Relaxed point defects in SrO2 (I4/mmm)

Each is one defect in a periodic cell, named by the atoms that it adds and removes. Nearby atoms may have rearranged, and its site needn't be the most stable one. Unless it was free, the lattice is the bulk crystal's, which may come from another functional.

N in place of one O atom (NO31Sr16, charge -1), loosely relaxed in r2SCAN:
48
Lattice="0 -7.0757 -6.6738 -7.0757 0 -6.6738 7.0757 0 -6.6738" pbc="T T T"
N 0.217 -6.858 -17.253
O -3.604 -7.065 -15.98
O -0.034 -3.662 -15.96
O -1.739 -5.386 -14.118
O 1.824 -5.316 -14.137
Sr -0.06 -3.506 -13.397
Sr 3.503 -3.571 -13.349
O 5.24 -5.258 -12.681
O 1.819 -1.813 -12.684
O -5.373 -5.362 -12.65
O 1.698 -5.316 -12.647
O -1.883 -5.229 -12.633
O -0.616 -0.614 -11.362
O 0.023 -7.051 -10.831
O -0.08 -3.642 -10.804
O 3.515 -3.591 -10.796
O -3.52 -3.527 -10.809
Sr -1.786 -5.353 -10.09
Sr 5.308 -5.421 -10.121
Sr 1.754 -5.32 -10.083
Sr 1.655 -1.764 -10.126
Sr -5.248 -5.247 -10.039
Sr -1.861 -1.863 -9.809
Sr 5.231 -1.842 -9.824
O -3.581 -3.567 -9.307
O 0.005 -3.602 -9.306
O 3.46 -3.579 -9.307
O 3.417 -0.023 -9.29
O -0.132 -0.134 -9.186
O -1.771 -5.314 -7.502
O 1.79 -5.306 -7.471
O -5.321 -1.798 -7.505
O -1.864 -1.854 -7.4
O 1.681 -1.76 -7.444
O 5.252 -1.825 -7.235
Sr 3.52 -3.551 -6.817
Sr 3.575 -0.058 -6.717
Sr 0 -0.005 -6.718
Sr -0.02 -3.561 -6.648
Sr -3.556 -0.015 -6.643
O 1.847 -1.862 -5.957
O -1.721 -1.732 -5.917
O -0.055 -3.423 -4.089
O -3.422 -0.071 -4.093
O 3.433 -0.085 -4.13
Sr 1.723 -1.783 -3.419
O -0.054 -0.057 -2.671
Sr -0.022 -0.025 -0.223

N in place of one O atom (NO31Sr16, charge +1), loosely relaxed in r2SCAN:
48
Lattice="0 -7.0757 -6.6738 -7.0757 0 -6.6738 7.0757 0 -6.6738" pbc="T T T"
N 0.132 -6.954 -17.365
O 3.533 -7.05 -15.951
O 0.027 -3.54 -15.952
O -1.774 -5.407 -14.167
O 1.716 -5.363 -14.12
Sr -0.04 -3.511 -13.413
Sr 3.506 -3.57 -13.328
O -5.373 -5.371 -12.66
O 5.341 -5.416 -12.655
O -1.795 -5.288 -12.68
O 1.659 -1.734 -12.653
O 1.768 -5.303 -12.628
O -0.616 -0.599 -11.373
O 3.498 -3.579 -10.776
O -3.528 -3.53 -10.801
O -0.096 -3.376 -10.79
Sr -1.796 -5.356 -10.127
Sr 1.724 -5.352 -10.099
Sr -5.23 -5.234 -9.996
Sr 5.152 -5.242 -10.017
Sr 1.839 -1.919 -10.017
Sr 5.276 -1.802 -9.825
Sr -1.933 -1.932 -9.72
O -0.03 -0.023 -9.39
O -0.041 -3.694 -9.323
O -3.6 -3.592 -9.3
O 3.489 -3.588 -9.283
O -3.693 -0.038 -9.321
O 1.808 -5.271 -7.481
O -1.823 -5.215 -7.467
O -5.215 -1.824 -7.465
O 1.667 -1.778 -7.495
O -1.752 -1.75 -7.379
O 5.266 -1.809 -7.232
Sr 3.532 -3.544 -6.729
Sr 3.563 -0.039 -6.737
Sr -0.016 -3.578 -6.647
Sr -3.58 -0.016 -6.643
Sr -0.009 -0.01 -6.635
O 1.787 -1.794 -6.007
O -1.822 -1.824 -5.893
O -0.01 -0.009 -4.178
O -0.081 -3.647 -4.087
O -3.631 -0.084 -4.087
O 3.686 -0.098 -4.117
Sr 1.718 -1.794 -3.454
O -0.033 -0.033 -2.704
Sr -0.005 -0.007 -0.337

N in place of one O atom (NO31Sr16, charge +3), loosely relaxed in r2SCAN:
48
Lattice="0 -7.0757 -6.6738 -7.0757 0 -6.6738 7.0757 0 -6.6738" pbc="T T T"
N 0.001 -7.059 -17.46
O -0.001 -7.066 -16.2
O -3.546 -7.073 -15.953
O 3.547 -7.069 -15.951
O -0.005 -3.502 -15.952
O -1.723 -5.34 -14.115
O 1.716 -5.341 -14.116
Sr -3.535 -7.063 -13.352
Sr 3.533 -7.06 -13.354
Sr 0 -3.53 -13.351
Sr -0.001 -7.062 -13.253
O -5.326 -5.309 -12.61
O -1.789 -5.279 -12.638
O 1.784 -5.28 -12.635
O 5.324 -5.311 -12.594
O -1.756 -1.741 -12.608
O 1.747 -1.737 -12.595
O -3.603 -7.054 -10.752
O -0.003 -7.068 -10.753
O 3.595 -7.052 -10.754
O -3.537 -3.528 -10.762
O 0.004 -3.48 -10.754
O 3.541 -3.522 -10.751
Sr -1.773 -5.292 -10.027
Sr 1.759 -5.301 -10.029
Sr -5.207 -5.195 -9.996
Sr 5.198 -5.186 -9.989
Sr -1.87 -1.859 -10.008
Sr 1.872 -1.862 -9.995
O 0.001 -7.06 -9.282
O -3.538 -3.523 -9.263
O -0.007 -3.527 -9.279
O 3.53 -3.531 -9.258
O -1.772 -5.292 -7.389
O 1.768 -5.295 -7.409
O -5.303 -1.757 -7.389
O 5.307 -1.758 -7.408
O -1.719 -1.707 -7.44
O 1.723 -1.71 -7.439
Sr -0.002 -7.064 -6.787
Sr -3.54 -3.526 -6.691
Sr -0.002 -3.523 -6.68
Sr 3.536 -3.525 -6.674
O -1.786 -1.771 -5.959
O 1.782 -1.774 -5.962
O 0.001 -3.599 -4.077
Sr 1.772 -1.761 -3.356
Sr -1.766 -1.747 -3.356

N in place of one O atom (NO31Sr16, atomic moments summing to 0.7 μB), loosely relaxed in r2SCAN:
48
Lattice="0 -7.0757 -6.6738 -7.0757 0 -6.6738 7.0757 0 -6.6738" pbc="T T T"
N 0.164 -6.901 -17.289
O -3.609 -7.052 -15.976
O -0.022 -3.67 -15.953
O -1.748 -5.385 -14.139
O 1.794 -5.33 -14.135
Sr -0.04 -3.508 -13.392
Sr 3.516 -3.56 -13.332
O -1.841 -5.26 -12.651
O 5.286 -5.326 -12.665
O 1.763 -1.774 -12.67
O -5.384 -5.376 -12.636
O 1.73 -5.301 -12.642
O -0.582 -0.614 -11.367
O 0.014 -7.057 -10.835
O -0.104 -3.564 -10.797
O 3.504 -3.577 -10.779
O -3.517 -3.534 -10.804
Sr -1.782 -5.352 -10.1
Sr 1.733 -5.335 -10.091
Sr 5.222 -5.304 -10.062
Sr 1.767 -1.851 -10.071
Sr -5.238 -5.228 -10.017
Sr -1.888 -1.89 -9.772
Sr 5.266 -1.81 -9.808
O -3.595 -3.568 -9.303
O 0.014 -3.602 -9.301
O 3.483 -3.584 -9.288
O -0.09 -0.087 -9.273
O 3.409 -0.002 -9.282
O -1.785 -5.261 -7.49
O 1.808 -5.289 -7.456
O -5.274 -1.808 -7.495
O 1.678 -1.773 -7.466
O -1.809 -1.797 -7.382
O 5.263 -1.809 -7.222
Sr 3.53 -3.54 -6.755
Sr -0.004 -0.007 -6.692
Sr 3.57 -0.041 -6.714
Sr -0.009 -3.562 -6.644
Sr -3.558 -0.012 -6.644
O 1.821 -1.814 -5.977
O -1.763 -1.781 -5.891
O -0.051 -3.454 -4.084
O -3.457 -0.071 -4.087
O 3.528 -0.107 -4.123
Sr 1.726 -1.777 -3.43
O -0.035 -0.035 -2.679
Sr -0.013 -0.015 -0.275
